Relaxed structures from a DFT study of interstitial H in amorphous In-Zn oxide (In:Zn = 2:1)

They can include metastable forms and reference structures, such as a clean host or a free molecule. Learned potentials proposed many of the starting structures, and made any amorphous part.

A periodic cell (HIn48O96Zn24, charge +1), relaxed in r2SCAN:
169
Lattice="13.0123 0 0 0 13.0123 0 0 0 13.0123" pbc="T T T"
O 8.875 8.554 0.036
O 3.679 1.375 0.577
In 2.845 12.341 0.633
O 10.783 6.494 0.665
In 9.193 2.804 0.945
O 2.747 7.931 0.919
In 4.228 9.382 0.853
Zn 5.788 4.874 0.969
O 7.77 11.108 0.951
O 0.912 5.577 1.064
O 7.194 6.235 1.145
Zn 7.333 0.124 1.211
Zn 9.703 11.025 1.206
Zn 1.225 9.291 1.386
O 0.21 12.12 1.384
O 0.921 2.306 1.516
In 12.151 1.014 1.55
O 3.969 5.494 1.615
In 7.483 8.957 1.63
O 11.182 2.915 1.691
O 2.751 10.548 1.82
In 12.948 4.105 2.215
O 10.44 12.674 2.17
O 5.601 3.125 2.312
O 10.814 9.788 2.28
O 5.68 12.625 2.31
O 8.161 1.43 2.366
In 11.16 7.522 2.382
In 4.56 1.284 2.536
O 0.366 7.936 2.538
O 8.665 4.068 2.594
In 2.216 6.707 2.586
O 5.476 9.133 2.562
O 2.747 0.121 2.714
O 8.898 7.837 2.862
In 12.057 11.445 2.974
In 7.97 5.974 3.122
Zn 5.942 11.04 3.254
Zn 7.249 2.815 3.358
In 4.306 4.362 3.437
O 11.495 5.402 3.363
Zn 10.446 3.755 3.451
Zn 9.392 0.58 3.622
O 12.588 0.578 3.73
O 7.706 10.251 3.666
In 1.522 1.491 3.799
In 2.697 11.395 3.838
O 6.056 5.501 3.889
O 0.794 10.548 3.946
O 0.405 3.264 4.067
O 2.545 5.282 4.061
In 9.706 9.513 4.121
O 3.625 2.377 4.161
Zn 4.597 8.661 4.246
O 2.73 7.958 4.32
O 11.251 8.079 4.463
O 10.138 2.255 4.644
In 0.485 8.395 4.584
O 4.443 10.637 4.682
O 11.203 11.046 4.852
O 8.778 5.71 5.105
Zn 0.908 4.627 5.231
O 8.544 12.653 5.157
Zn 11.873 1.594 5.346
O 6.986 2.735 5.256
O 1.803 12.953 5.39
In 11.025 6.263 5.496
Zn 7.485 10.872 5.479
O 0.175 6.525 5.652
O 5.484 0.163 5.849
In 3.267 6.415 5.832
O 5.213 7.451 5.807
In 0.116 11.537 5.775
In 6.371 5.481 5.91
In 4.82 2.232 5.955
In 8.98 3.686 6.005
O 9.076 9.865 6.084
O 4.545 4.466 6.178
O 0.603 9.435 6.348
O 10.919 4.416 6.419
In 7.426 0.834 6.537
Zn 4.838 11.518 6.485
In 10.021 11.835 6.5
O 0.159 2.325 6.686
H 8.147 7.039 6.738
O 1.954 5.02 6.766
O 11.772 12.967 6.768
O 6.579 10.473 7.142
In 1.49 0.784 7.385
O 8.812 2.206 7.422
O 7.572 4.755 7.396
O 3.216 2.011 7.514
Zn 0.925 6.549 7.543
O 7.763 7.518 7.501
O 10.887 7.456 7.458
In 5.525 8.682 7.5
Zn 12.178 8.946 7.509
O 2.786 7.572 7.596
Zn 3.167 3.96 7.745
O 4.043 10.267 7.744
O 1.03 11.59 7.709
O 5.936 1.966 7.769
In 9.419 8.892 7.846
In 12.049 3.565 7.886
In 2.041 9.634 7.908
O 8.55 12.54 7.936
O 11.033 10.453 7.959
Zn 7.209 3.141 8.564
O 13.008 5.225 8.724
O 0.356 8.096 8.813
In 12.177 12.01 8.808
In 4.531 1.071 9.037
Zn 9.494 1.324 8.97
In 7.797 6.013 9.138
O 5.418 7.422 9.107
In 7.425 11.19 9.11
O 0.44 0.746 9.241
O 3.119 12.557 9.272
O 3.121 4.96 9.406
O 9.8 5.569 9.474
In 11.553 6.68 9.482
O 10.993 2.889 9.563
O 8.668 9.501 9.615
O 5.829 12.533 9.641
In 3.327 7.141 9.658
O 10.73 0.149 9.913
O 6.561 4.484 9.921
O 2.677 9.294 9.978
In 4.151 10.916 10.024
O 7.986 2.061 10.098
O 5.979 9.966 10.369
Zn 1.614 12.627 10.377
In 1.148 4.789 10.531
O 0.202 11.121 10.45
In 12.217 1.62 10.682
O 4.323 2.245 10.691
In 4.642 4.338 10.837
Zn 10.424 4.312 10.819
O 11.467 8.326 10.769
In 0.611 8.874 10.822
Zn 7.081 0.602 10.884
O 7.852 6.942 11.013
O 1.652 6.835 11.128
In 6.089 7.956 11.116
O 8.101 11.826 11.064
O 0.668 2.901 11.245
O 12.116 5.344 11.202
Zn 7.577 3.511 11.381
In 9.778 9.342 11.382
O 4.508 6.539 11.488
In 9.799 12.849 11.796
O 2.795 4.223 12.064
O 1.569 0.128 12.212
O 9.134 4.284 12.321
In 6.408 11.115 12.261
Zn 5.157 1.831 12.425
O 10.609 11.004 12.412
O 4.137 11.055 12.388
O 11.73 0.616 12.462
O 5.95 3.649 12.495
In 12.718 11.571 12.467
O 6.183 0.211 12.57
O 8.694 1.269 12.717
In 2.016 2.319 12.701
O 0.477 9.632 12.729
In 2.889 6.139 12.835
In 8.829 6.42 12.827
Zn 12.43 6.047 12.899
O 6.062 9.03 12.942

A periodic cell (HIn48O96Zn24, charge +1), relaxed in HSE06:
169
Lattice="13.0123 0 0 0 13.0123 0 0 0 13.0123" pbc="T T T"
O 8.858 8.549 0.019
O 3.67 1.387 0.555
In 2.891 12.346 0.597
O 10.768 6.525 0.674
In 9.197 2.796 0.929
Zn 5.788 4.914 0.946
O 2.753 7.929 0.922
In 4.223 9.386 0.852
O 7.744 11.092 0.956
O 0.91 5.576 1.091
Zn 7.331 0.147 1.191
O 7.196 6.267 1.162
Zn 9.683 11.032 1.218
Zn 1.222 9.289 1.368
O 0.137 12.11 1.393
In 12.126 1.004 1.549
O 0.886 2.303 1.491
O 3.972 5.502 1.606
In 7.464 8.936 1.609
O 11.171 2.909 1.684
O 2.74 10.566 1.788
In 12.941 4.089 2.218
O 10.419 12.676 2.193
O 5.583 3.121 2.308
O 10.784 9.787 2.301
O 5.679 12.661 2.299
O 8.158 1.447 2.376
In 11.156 7.527 2.394
In 4.542 1.292 2.514
O 8.64 4.091 2.521
O 0.348 7.952 2.535
O 5.471 9.162 2.545
In 2.202 6.724 2.585
O 2.733 0.13 2.685
O 8.86 7.841 2.877
In 12.02 11.447 2.99
In 7.96 5.979 3.139
Zn 5.957 11.059 3.22
Zn 7.25 2.844 3.335
O 11.531 5.396 3.342
Zn 10.396 3.807 3.412
In 4.299 4.361 3.401
Zn 9.373 0.591 3.637
O 12.582 0.594 3.719
O 7.704 10.272 3.69
In 1.513 1.477 3.786
In 2.662 11.405 3.795
O 6.058 5.487 3.921
O 0.481 3.278 4.049
O 0.773 10.566 3.95
O 3.625 2.363 4.143
O 2.606 5.326 4.062
In 9.686 9.501 4.128
Zn 4.572 8.71 4.246
O 2.685 7.983 4.293
O 11.233 8.065 4.46
O 10.167 2.292 4.638
In 0.485 8.401 4.58
O 4.408 10.692 4.64
O 11.194 11.04 4.864
O 8.91 5.563 5.023
Zn 0.957 4.667 5.198
O 8.544 12.68 5.193
Zn 11.891 1.59 5.343
O 6.978 2.87 5.256
O 1.784 12.96 5.381
In 11.044 6.247 5.49
Zn 7.497 10.868 5.503
O 0.174 6.536 5.64
In 6.454 4.981 5.844
In 3.317 6.455 5.829
O 5.138 7.547 5.77
In 0.111 11.528 5.779
O 5.501 0.16 5.86
In 4.737 2.15 5.962
In 9.136 3.636 6.05
O 9.083 9.848 6.095
O 4.53 4.363 6.208
O 0.598 9.436 6.346
O 11.01 4.431 6.479
Zn 4.835 11.486 6.456
In 10.021 11.825 6.508
In 7.41 0.798 6.6
O 0.165 2.309 6.703
O 2 5.052 6.739
H 7.95 7.048 6.806
O 11.772 12.951 6.763
O 6.563 10.457 7.148
In 1.469 0.767 7.381
O 8.811 2.156 7.412
O 7.704 4.744 7.415
O 3.194 1.977 7.533
Zn 0.939 6.548 7.529
O 10.882 7.453 7.466
In 5.513 8.66 7.479
Zn 12.173 8.943 7.505
O 7.713 7.545 7.602
O 2.752 7.576 7.606
Zn 3.164 3.961 7.749
O 4.031 10.266 7.744
O 1.033 11.589 7.705
O 5.925 1.974 7.751
In 12.133 3.567 7.925
In 9.419 8.876 7.851
In 2.042 9.631 7.896
O 8.543 12.499 7.937
O 11.036 10.457 7.957
Zn 7.21 3.132 8.569
O 0.041 5.231 8.75
O 0.333 8.094 8.827
In 12.172 12.005 8.804
In 4.532 1.064 9.043
Zn 9.517 1.361 8.995
O 5.327 7.507 9.144
In 7.432 11.164 9.119
O 0.434 0.726 9.238
In 7.849 5.999 9.161
O 3.142 12.551 9.334
O 3.118 4.962 9.416
O 9.838 5.608 9.53
In 11.593 6.691 9.493
O 11.032 2.896 9.571
O 8.711 9.509 9.624
O 5.851 12.539 9.586
In 3.295 7.151 9.666
O 10.735 0.155 9.911
O 6.56 4.502 9.89
O 2.65 9.317 9.968
In 4.169 10.892 9.984
O 7.993 2.075 10.108
O 5.992 9.988 10.391
Zn 1.601 12.605 10.384
O 0.168 11.131 10.458
In 1.17 4.79 10.559
In 12.233 1.604 10.684
O 4.386 2.274 10.657
Zn 10.469 4.326 10.841
In 4.644 4.36 10.83
O 11.479 8.317 10.794
In 0.607 8.895 10.814
Zn 7.077 0.588 10.85
O 7.81 6.915 11.03
O 1.666 6.844 11.136
In 6.069 7.957 11.113
O 8.096 11.833 11.063
O 0.696 2.879 11.209
O 12.157 5.348 11.225
Zn 7.569 3.543 11.37
In 9.799 9.335 11.395
O 4.505 6.523 11.499
In 9.801 12.842 11.78
O 2.787 4.219 12.075
O 1.566 0.11 12.229
O 9.137 4.288 12.318
In 6.408 11.122 12.266
Zn 5.155 1.855 12.414
O 10.594 11.008 12.419
O 4.16 11.053 12.4
O 6.18 0.226 12.544
O 11.725 0.616 12.451
O 5.949 3.68 12.483
In 12.705 11.568 12.477
O 8.716 1.236 12.746
In 1.99 2.316 12.709
O 0.477 9.641 12.712
In 2.895 6.138 12.839
In 8.818 6.423 12.835
Zn 12.423 6.072 12.923
O 6.043 9.02 12.932

A periodic cell (HIn48O96Zn24, charge -1), relaxed in r2SCAN:
169
Lattice="13.0123 0 0 0 13.0123 0 0 0 13.0123" pbc="T T T"
O 8.864 8.478 0.06
O 3.757 1.386 0.542
In 3.051 12.345 0.58
O 10.722 6.403 0.692
O 7.804 11.13 0.842
In 9.179 2.761 0.898
In 4.237 9.34 0.87
Zn 5.737 4.845 0.978
O 2.752 7.925 0.979
Zn 7.345 0.098 1.136
O 0.915 5.708 1.064
O 7.138 6.212 1.186
Zn 9.69 11.055 1.235
O 0.89 2.352 1.36
Zn 1.247 9.303 1.435
O 0.196 12.159 1.432
In 12.167 1.038 1.537
In 7.502 8.93 1.647
O 11.151 2.9 1.677
O 3.964 5.492 1.704
O 2.8 10.601 1.801
In 12.909 4.156 2.03
O 10.436 12.704 2.148
O 5.616 12.633 2.229
O 8.109 1.424 2.315
O 10.802 9.781 2.258
O 5.612 3.193 2.361
In 11.165 7.444 2.388
In 4.571 1.355 2.55
O 8.658 4.045 2.547
In 2.175 6.696 2.644
O 0.344 7.98 2.556
O 5.439 9.111 2.624
O 2.731 0.233 2.669
O 8.895 7.793 2.893
In 12.02 11.452 2.965
In 7.955 5.935 3.135
Zn 5.803 11.009 3.14
O 11.54 5.416 3.314
Zn 7.273 2.815 3.365
Zn 10.453 3.815 3.415
O 7.792 10.309 3.36
Zn 9.432 0.682 3.555
In 4.384 4.451 3.566
O 12.574 0.644 3.72
In 1.507 1.573 3.785
In 2.603 11.502 3.764
O 0.455 3.363 3.92
O 0.763 10.57 3.943
O 6.12 5.559 4.071
In 9.713 9.471 4.11
O 3.656 2.439 4.195
O 2.573 5.311 4.153
Zn 4.476 8.718 4.307
O 2.635 7.976 4.372
O 11.256 8.075 4.441
O 10.143 2.303 4.604
In 0.449 8.398 4.616
O 4.311 10.711 4.598
O 11.184 11.047 4.84
O 8.878 5.625 5.026
Zn 7.564 11.122 5.043
O 8.576 12.771 5.077
O 6.99 2.659 5.247
Zn 0.844 4.642 5.227
O 1.771 0.009 5.358
Zn 11.842 1.616 5.363
In 10.938 6.301 5.534
O 0.111 6.528 5.699
O 5.043 7.517 5.847
In 0.101 11.558 5.765
O 5.449 0.195 5.857
In 3.193 6.399 5.926
In 4.854 2.313 5.984
In 8.985 3.685 5.991
O 8.964 9.956 5.997
In 6.483 5.814 6.102
O 4.607 4.576 6.295
O 10.94 4.424 6.415
O 0.508 9.45 6.376
O 6.364 10.321 6.365
Zn 4.711 11.548 6.386
In 7.412 0.856 6.538
In 9.998 11.861 6.473
O 0.133 2.42 6.672
O 11.78 13.003 6.709
O 1.844 4.975 6.837
H 7.062 10.437 7.041
In 1.449 0.861 7.339
O 10.675 7.548 7.326
O 8.84 2.206 7.404
O 7.665 4.73 7.4
Zn 11.975 9.012 7.432
O 3.225 2.004 7.529
Zn 0.788 6.563 7.608
O 7.417 7.485 7.571
In 5.543 8.624 7.567
O 2.58 7.56 7.654
O 4.093 10.249 7.747
O 1.077 11.604 7.667
O 5.947 1.972 7.789
Zn 3.159 3.965 7.764
In 9.061 8.911 7.849
In 12.072 3.699 7.923
In 2.008 9.66 7.903
O 10.925 10.551 7.925
O 8.519 12.578 7.861
Zn 7.224 3.16 8.552
In 12.161 11.983 8.785
O 12.867 5.38 8.909
O 0.097 8.227 8.875
In 4.571 1.016 9.03
Zn 9.554 1.408 8.972
In 7.891 6.024 9.128
In 7.598 11.105 9.13
O 0.42 0.655 9.171
O 5.197 7.477 9.225
O 3.195 12.497 9.333
O 3.085 4.932 9.44
In 11.328 6.983 9.437
O 11.037 2.883 9.547
O 9.874 5.515 9.578
O 5.924 12.443 9.565
In 3.224 7.095 9.7
O 9.821 8.525 9.778
O 10.749 0.169 9.89
O 6.536 4.505 9.872
O 2.657 9.301 9.956
In 4.245 10.848 9.998
O 8.004 2.072 10.095
Zn 1.618 12.584 10.316
O 6.066 9.871 10.422
O 0.169 11.089 10.433
In 12.296 1.651 10.64
In 1.126 4.714 10.599
O 4.388 2.224 10.666
Zn 7.167 0.546 10.82
O 1.057 2.636 10.842
In 4.632 4.33 10.845
Zn 10.569 4.31 10.916
In 0.714 8.86 10.876
O 8.214 11.747 11.012
O 7.733 6.769 11.083
O 1.649 6.802 11.157
In 6.026 7.849 11.189
Zn 7.566 3.571 11.318
O 11.906 7.795 11.437
O 4.473 6.453 11.597
O 12.303 4.69 11.678
In 10.222 9.094 11.694
In 9.902 12.773 11.77
O 2.792 4.19 12.118
O 1.665 0.031 12.197
In 6.48 11.042 12.216
O 9.114 4.229 12.316
O 11.816 0.633 12.414
Zn 5.241 1.809 12.379
O 4.226 10.989 12.369
O 6.214 0.159 12.473
O 5.969 3.641 12.493
O 10.752 10.962 12.474
In 12.865 11.636 12.48
In 2.063 2.252 12.616
O 8.762 1.143 12.722
Zn 12.372 6.292 12.703
O 0.72 9.761 12.729
In 2.842 6.093 12.917
In 8.77 6.335 12.867
O 6.081 8.968 13.003

A periodic cell (HIn48O96Zn24, charge -1), relaxed in HSE06:
169
Lattice="13.0123 0 0 0 13.0123 0 0 0 13.0123" pbc="T T T"
O 6.076 8.96 0.002
O 8.846 8.48 0.05
O 3.739 1.38 0.533
In 3.06 12.341 0.562
O 10.706 6.457 0.684
O 7.799 11.128 0.838
In 9.191 2.759 0.895
In 4.241 9.343 0.877
Zn 5.737 4.835 0.97
O 2.77 7.917 0.984
Zn 7.347 0.11 1.123
O 0.935 5.699 1.079
O 7.142 6.195 1.197
Zn 9.695 11.068 1.24
O 0.863 2.345 1.332
Zn 1.253 9.288 1.412
O 0.154 12.146 1.434
In 12.155 1.029 1.53
In 7.506 8.946 1.646
O 11.151 2.889 1.674
O 3.964 5.486 1.704
O 2.796 10.611 1.786
In 12.923 4.136 2.026
O 5.614 12.658 2.237
O 10.436 12.709 2.165
O 8.114 1.434 2.308
O 10.791 9.789 2.28
O 5.6 3.188 2.358
In 11.175 7.415 2.407
In 4.555 1.361 2.536
O 8.648 4.052 2.519
In 2.174 6.694 2.639
O 0.351 7.983 2.565
O 5.433 9.122 2.624
O 2.723 0.238 2.672
O 8.871 7.796 2.899
In 12.005 11.461 2.984
In 7.951 5.934 3.142
Zn 5.806 11.02 3.126
O 11.597 5.398 3.263
Zn 7.271 2.823 3.357
Zn 10.433 3.851 3.401
O 7.784 10.315 3.363
Zn 9.427 0.703 3.562
In 4.387 4.447 3.557
O 12.572 0.657 3.71
In 2.589 11.5 3.739
In 1.501 1.552 3.795
O 0.52 3.36 3.902
O 0.761 10.585 3.957
O 6.138 5.527 4.099
In 9.714 9.457 4.108
O 3.682 2.433 4.196
O 2.603 5.332 4.15
Zn 4.462 8.728 4.308
O 2.625 7.974 4.37
O 11.251 8.054 4.434
O 10.149 2.334 4.61
In 0.445 8.402 4.616
O 4.287 10.723 4.582
O 11.2 11.037 4.855
O 8.988 5.568 4.95
Zn 7.602 11.116 5.055
O 8.596 12.775 5.094
O 6.988 2.649 5.243
Zn 0.852 4.653 5.212
O 1.751 0.019 5.366
Zn 11.837 1.612 5.364
In 10.942 6.314 5.576
O 0.105 6.534 5.697
In 0.107 11.548 5.779
O 5.476 0.184 5.882
In 3.166 6.412 5.926
O 5.024 7.498 5.867
In 4.861 2.285 5.978
In 9.001 3.695 5.995
O 8.988 9.944 5.995
In 6.397 5.766 6.134
O 4.586 4.557 6.308
O 6.37 10.287 6.345
O 0.512 9.44 6.378
Zn 4.73 11.525 6.368
In 7.427 0.866 6.54
O 10.94 4.447 6.461
In 10.01 11.855 6.48
O 0.112 2.428 6.694
O 11.792 12.995 6.703
O 1.846 4.984 6.827
H 7.062 10.404 7.022
In 1.428 0.877 7.328
O 10.659 7.568 7.336
O 8.826 2.234 7.411
O 7.666 4.756 7.374
Zn 11.97 9.024 7.446
O 3.218 1.985 7.522
Zn 0.78 6.555 7.616
O 7.409 7.482 7.607
In 5.551 8.613 7.572
O 2.566 7.557 7.662
O 4.101 10.231 7.742
O 1.087 11.595 7.669
O 5.938 1.975 7.782
Zn 3.151 3.958 7.759
In 12.067 3.705 7.945
In 9.037 8.923 7.875
In 2.017 9.656 7.897
O 10.943 10.574 7.929
O 8.541 12.602 7.856
Zn 7.218 3.165 8.542
In 12.174 11.988 8.788
O 12.87 5.372 8.922
O 0.08 8.217 8.885
In 4.573 1.003 9.015
Zn 9.543 1.412 8.974
In 7.899 6.024 9.134
In 7.613 11.114 9.114
O 0.435 0.651 9.169
O 5.166 7.521 9.246
O 3.082 4.932 9.443
In 11.322 7 9.446
O 3.224 12.482 9.377
O 5.935 12.436 9.527
O 11.051 2.882 9.563
O 9.876 5.538 9.591
In 3.215 7.091 9.702
O 9.842 8.543 9.788
O 10.758 0.172 9.884
O 6.539 4.517 9.856
O 2.642 9.308 9.943
In 4.26 10.826 9.979
O 7.995 2.075 10.098
Zn 1.622 12.565 10.318
O 0.16 11.097 10.439
O 6.053 9.877 10.455
In 12.3 1.633 10.633
O 4.417 2.232 10.628
In 1.124 4.716 10.613
Zn 7.159 0.531 10.792
In 4.63 4.33 10.834
O 1.034 2.643 10.86
Zn 10.575 4.319 10.923
In 0.712 8.862 10.868
O 8.211 11.757 10.999
O 7.718 6.771 11.086
O 1.661 6.803 11.159
In 6.019 7.851 11.198
Zn 7.56 3.576 11.314
O 11.91 7.81 11.437
O 4.473 6.444 11.596
O 12.309 4.713 11.681
In 10.222 9.084 11.709
In 9.904 12.768 11.752
O 2.787 4.183 12.114
O 1.663 0.019 12.205
In 6.482 11.047 12.217
O 9.107 4.236 12.321
O 11.819 0.619 12.4
Zn 5.218 1.806 12.359
O 4.241 10.988 12.395
O 6.22 0.166 12.459
O 5.952 3.642 12.473
O 10.739 10.96 12.467
In 12.856 11.629 12.484
In 2.043 2.249 12.619
O 8.798 1.135 12.731
Zn 12.361 6.303 12.71
O 0.713 9.759 12.714
In 2.85 6.083 12.918
In 8.751 6.341 12.873

A periodic cell (In48O96Zn24), relaxed in r2SCAN:
168
Lattice="13.0123 0 0 0 13.0123 0 0 0 13.0123" pbc="T T T"
O 8.853 8.459 0.039
O 3.753 1.372 0.569
In 3.069 12.336 0.592
O 10.729 6.4 0.693
In 4.258 9.338 0.831
In 9.171 2.697 0.879
O 7.777 11.052 0.907
Zn 5.739 4.853 0.977
O 2.77 7.928 0.975
O 0.91 5.709 1.069
Zn 7.28 0.012 1.238
O 7.14 6.224 1.197
Zn 9.699 11.035 1.209
O 0.868 2.333 1.302
Zn 1.278 9.311 1.443
O 0.193 12.13 1.426
In 12.176 1.008 1.536
In 7.473 8.891 1.629
O 11.141 2.858 1.665
O 3.971 5.483 1.696
O 2.845 10.597 1.799
In 12.916 4.125 2.005
O 10.435 12.666 2.157
O 8.116 1.366 2.312
O 10.79 9.764 2.253
O 5.555 12.587 2.261
O 5.615 3.165 2.36
In 11.176 7.448 2.377
O 8.647 4.007 2.523
O 0.36 7.979 2.547
In 4.554 1.339 2.578
In 2.197 6.689 2.64
O 5.47 9.098 2.563
O 2.726 0.204 2.708
O 8.868 7.802 2.88
In 12.033 11.42 2.967
In 7.971 5.912 3.137
Zn 5.903 11.012 3.228
O 11.524 5.37 3.303
Zn 7.281 2.781 3.352
Zn 10.444 3.746 3.393
Zn 9.395 0.581 3.591
In 4.4 4.434 3.558
O 7.691 10.269 3.625
O 12.583 0.599 3.742
In 1.511 1.524 3.845
In 2.696 11.458 3.801
O 0.493 3.336 3.889
O 0.815 10.569 3.934
O 6.124 5.563 4.07
In 9.687 9.464 4.093
O 3.666 2.428 4.225
O 2.613 5.316 4.155
Zn 4.543 8.677 4.273
O 2.688 7.975 4.356
O 11.247 8.051 4.426
O 10.123 2.242 4.603
In 0.466 8.391 4.594
O 4.419 10.657 4.661
O 11.194 10.991 4.836
O 8.911 5.599 5.012
O 8.55 12.633 5.117
O 6.991 2.636 5.238
Zn 0.917 4.614 5.183
Zn 11.823 1.569 5.376
Zn 7.464 10.884 5.438
O 1.814 12.977 5.394
In 11.017 6.215 5.451
O 0.166 6.503 5.635
In 0.122 11.548 5.748
O 5.469 0.153 5.859
In 3.226 6.417 5.927
O 5.116 7.553 5.887
In 4.86 2.279 6
In 8.998 3.67 5.989
O 9.019 9.824 6.047
In 6.462 5.795 6.105
O 4.619 4.584 6.311
O 10.968 4.365 6.399
O 0.529 9.431 6.35
In 7.434 0.83 6.49
Zn 4.791 11.51 6.473
In 10.008 11.798 6.467
O 0.16 2.34 6.658
O 11.761 12.951 6.711
O 1.861 4.957 6.813
O 6.579 10.527 7.136
O 10.834 7.425 7.309
In 1.495 0.802 7.38
O 8.824 2.182 7.395
O 7.67 4.739 7.394
Zn 12.032 8.993 7.433
O 3.231 2.018 7.537
Zn 0.795 6.523 7.568
In 5.601 8.695 7.623
O 2.567 7.534 7.65
O 7.477 7.522 7.66
In 9.214 8.709 7.735
O 4.034 10.235 7.745
O 1.033 11.562 7.678
O 5.951 1.921 7.798
Zn 3.174 3.977 7.762
In 12.128 3.651 7.896
In 1.996 9.631 7.904
O 10.905 10.481 7.938
O 8.551 12.549 7.884
Zn 7.206 3.145 8.532
In 12.146 11.954 8.776
O 12.888 5.35 8.883
O 0.121 8.218 8.884
Zn 9.567 1.439 8.976
In 7.327 11.356 9.016
In 4.522 1.079 9.081
In 7.896 6 9.148
O 0.406 0.628 9.176
O 5.191 7.452 9.198
O 3.143 12.522 9.252
O 3.082 4.928 9.444
In 11.367 6.927 9.436
O 11.056 2.874 9.528
O 9.875 5.508 9.598
In 3.214 7.089 9.693
O 9.719 8.494 9.712
O 5.806 12.557 9.762
O 10.745 0.161 9.862
O 6.505 4.489 9.851
O 2.661 9.293 9.969
In 4.189 10.873 10.002
O 8.011 2.1 10.088
O 6.122 9.9 10.217
Zn 1.606 12.563 10.318
O 0.154 11.066 10.435
In 12.296 1.631 10.641
In 1.129 4.702 10.595
O 4.314 2.235 10.745
O 1.052 2.625 10.829
In 4.617 4.34 10.865
Zn 10.569 4.279 10.914
In 0.705 8.851 10.88
O 8.191 11.71 10.939
Zn 7.263 0.646 11.018
O 7.71 6.72 11.103
In 6.031 7.849 11.12
O 1.63 6.801 11.157
Zn 7.56 3.617 11.304
O 11.853 7.796 11.394
O 4.463 6.469 11.585
In 10.161 9.075 11.628
O 12.299 4.711 11.651
In 9.918 12.716 11.72
O 2.773 4.199 12.122
In 6.504 11.038 12.16
O 1.685 13.01 12.194
O 9.118 4.204 12.321
O 4.242 10.983 12.307
O 11.812 0.589 12.401
Zn 5.241 1.806 12.417
O 10.73 10.917 12.447
O 5.975 3.641 12.497
In 12.864 11.608 12.479
O 6.221 0.14 12.562
In 2.082 2.236 12.589
O 8.766 1.097 12.653
Zn 12.368 6.297 12.694
O 0.698 9.727 12.74
In 2.831 6.102 12.912
In 8.776 6.312 12.876
O 6.081 8.992 12.893
